Relaxed structures from a DFT study of an N dangling bond (backed by two Si) near the interface of nitrided SiO2 on Si(110)

They can include metastable forms and reference structures, such as a clean host or a free molecule. Learned potentials proposed many of the starting structures, and made any amorphous part.

A reaction's end (H5N8O68Si155, net moment 1 μB), relaxed in r2SCAN:
236
Lattice="10.8886 0 0 0 11.5491 0 -0.726 -0.4287 31.4864" pbc="T T T"
Si 1.326 7.767 0.525
Si 2.563 5.665 0.665
Si 7.654 1.769 0.817
H 10.496 1.808 0.776
Si 7.968 5.521 0.938
Si 6.675 7.495 0.925
Si 2.834 9.507 0.86
Si 6.515 11.315 0.919
Si 7.963 9.453 1.026
Si 1.31 11.322 0.966
Si 2.373 1.898 1.073
Si 1.116 3.897 1.086
Si 6.493 3.724 1.158
Si 9.676 1.766 2.041
Si 10.783 7.604 2.595
Si 3.834 5.726 2.73
Si 9.349 5.711 2.817
Si 10.762 11.366 2.848
Si 3.807 1.783 2.944
Si 10.61 3.76 2.918
Si 5.31 7.546 2.854
Si 3.96 9.473 2.892
Si 9.36 9.479 2.894
Si 5.216 11.427 2.873
Si 5.105 3.753 2.983
Si 1.131 7.589 4.646
Si 2.478 5.669 4.674
Si 2.503 9.493 4.743
Si 6.634 11.441 4.748
Si 7.935 1.832 4.78
Si 1.135 3.717 4.786
Si 6.607 3.771 4.782
Si 7.983 5.694 4.755
Si 6.619 7.588 4.791
Si 7.985 9.503 4.801
Si 1.143 11.43 4.812
Si 2.493 1.796 4.859
Si 3.857 5.663 6.618
Si 10.681 7.59 6.621
Si 3.895 1.81 6.733
Si 9.325 1.818 6.67
Si 5.243 3.749 6.701
Si 10.684 3.741 6.707
Si 9.327 5.664 6.686
Si 5.226 7.584 6.68
Si 3.869 9.51 6.67
Si 9.318 9.507 6.727
Si 5.249 11.428 6.683
Si 10.67 11.429 6.718
Si 1.156 -0.111 8.626
Si 2.526 1.809 8.649
Si 7.954 1.81 8.599
Si 1.165 3.734 8.61
Si 6.602 3.743 8.612
Si 2.514 5.665 8.562
Si 7.963 5.668 8.611
Si 1.151 7.589 8.562
Si 6.588 7.582 8.606
Si 2.512 9.514 8.596
Si 7.952 9.504 8.641
Si 6.597 11.43 8.622
Si -0.206 -0.115 10.544
Si 9.325 1.808 10.521
Si -0.202 3.734 10.519
Si 5.233 3.74 10.522
Si 3.869 5.664 10.492
Si 9.326 5.664 10.537
Si -0.201 7.59 10.511
Si 5.227 7.588 10.521
Si 3.868 9.511 10.523
Si 5.235 -0.119 10.56
Si 3.882 1.809 10.572
Si 9.32 9.51 10.56
Si 7.95 1.8 12.433
Si 1.157 3.728 12.435
Si 6.602 3.73 12.427
Si 2.511 5.665 12.417
Si 1.151 7.592 12.448
Si 6.593 7.596 12.436
Si 1.155 -0.114 12.466
Si 6.596 -0.117 12.496
Si 2.524 1.799 12.5
Si 7.95 5.671 12.459
Si 2.52 9.517 12.454
Si 7.962 9.511 12.493
Si -0.276 3.722 14.295
Si 5.22 3.714 14.32
Si 3.912 5.663 14.307
Si -0.218 -0.114 14.375
Si 3.876 1.781 14.446
Si 9.283 1.782 14.363
Si 9.305 5.669 14.391
Si -0.213 7.594 14.384
Si 5.251 7.609 14.36
Si 3.905 9.543 14.364
Si 9.324 9.52 14.425
Si 5.288 -0.117 14.476
Si 1.104 3.738 16.152
Si 6.578 3.699 16.209
Si 2.488 5.627 16.154
Si 1.267 7.615 16.219
Si 6.678 7.636 16.238
Si 1.07 -0.129 16.339
Si 2.409 1.816 16.316
Si 7.942 1.797 16.307
Si 7.908 5.646 16.303
Si 2.539 9.574 16.263
Si 8.069 9.52 16.43
Si 6.61 -0.162 16.482
Si 3.917 5.646 17.969
Si 5.212 7.571 18.016
Si 5.217 3.723 18.094
Si -0.171 3.782 18.084
Si 9.419 5.711 18.084
Si -0.005 7.508 18.148
Si 3.733 1.792 18.244
Si 9.313 1.882 18.207
Si 3.787 9.391 18.249
Si -0.272 -0.062 18.322
Si 5.075 -0.09 18.352
Si 9.474 9.383 18.391
O 0.944 3.977 19.3
O 6.318 4.025 19.321
H 8.448 1.953 19.42
O 3.191 5.832 19.436
O 5.932 7.47 19.49
O 2.744 8.911 19.451
O 0.708 0.237 19.61
O 9.043 5.951 19.7
N 0.643 7.093 19.763
O 8.613 9.035 19.762
O 5.617 0.414 19.883
N 3.145 1.426 19.905
Si 1.839 8.076 20.534
Si 1.645 1.054 20.636
Si 10.268 6.344 20.733
Si 4.601 1.298 20.845
Si 1.033 3.918 20.925
Si 5.985 4.051 20.916
Si 3.43 5.687 21.036
O 4.942 2.853 21.13
Si 5.902 7.145 21.068
O 0.873 2.345 21.278
N 5.173 5.557 21.338
Si 8.533 8.464 21.287
O 1.089 9.247 21.38
O 2.494 4.427 21.452
O 7.413 7.326 21.535
N -0.247 4.882 21.584
O 7.322 3.578 21.715
N 2.807 7.17 21.694
O 9.828 7.575 21.704
O 1.986 0.121 21.897
O 5.128 8.309 21.897
O 8.288 9.769 22.185
O 4.645 0.66 22.32
O 8.22 0.912 22.324
Si 1.688 10.226 22.512
Si 7.79 2.431 22.794
Si 3.785 8.134 22.784
O 3.058 9.55 23.053
Si 8.026 11.034 23.132
Si 9.989 4.506 23.15
O 9.166 3.099 23.361
O 8.963 5.661 23.626
Si 5.493 0.762 23.697
O 6.462 2.11 23.736
O 0.635 10.414 23.687
O 6.516 11.047 23.732
O 0.459 4.479 24.044
O 4.199 7.566 24.247
O 9.034 10.877 24.377
O 6.725 6.843 24.484
O 4.399 0.675 24.897
Si 8.136 6.166 24.929
Si -0.358 10.625 24.912
Si 5.314 6.972 25.267
Si 0.9 5.19 25.419
O 0.764 6.825 25.388
O 9.018 7.312 25.647
O 0.048 0.405 25.747
O 4.809 5.51 25.678
O 2.369 4.641 25.82
H 7.856 5.044 25.833
O -0.23 9.31 25.856
Si -0.397 7.724 26.141
Si 4.126 -0.083 26.304
O 4.959 10.103 26.284
O -0.262 4.753 26.464
Si 3.808 4.676 26.597
O 5.55 7.723 26.695
O 2.6 11.048 26.713
O 4.605 3.272 26.798
Si -0.446 0.796 27.237
O 8.96 0.144 27.374
Si 5.614 9.165 27.414
O 4.718 0.8 27.513
O -0.476 2.376 27.487
O 7.133 9.669 27.646
O -0.308 7.442 27.733
Si -0.212 3.925 27.835
Si 4.84 2.298 28.073
O 3.561 5.312 28.072
Si 1.876 10.722 28.144
O 0.603 0.148 28.296
O 1.454 9.181 28.39
Si 8.192 10.659 28.351
O 1.248 4.15 28.472
O 4.789 9.193 28.836
O 6.222 2.32 28.915
O 9.574 4.527 28.852
Si 0.668 7.863 28.947
O 9.333 9.73 29.019
O 3.647 2.701 29.069
Si 2.304 5.209 29.1
O 1.746 6.706 29.213
O 2.94 11.021 29.346
O 7.425 0.005 29.455
O 8.597 2.384 29.854
Si 7.224 1.54 29.956
Si 3.98 9.962 30.029
Si 9.132 3.853 30.253
H 2.745 0.979 30.528
N -0.126 7.998 30.485
Si 9.677 9.336 30.544
Si 3.441 3.116 30.616
N 2.645 4.656 30.685
O 8.068 4.811 31.008
O 3.122 8.988 31.012
O 4.954 10.831 30.973
N 2.657 1.738 31.198
O -0.465 3.61 31.172
H 5.071 7.095 31.206
O 8.282 8.959 31.244
O -0.512 10.633 31.228
O 4.882 3.405 31.269
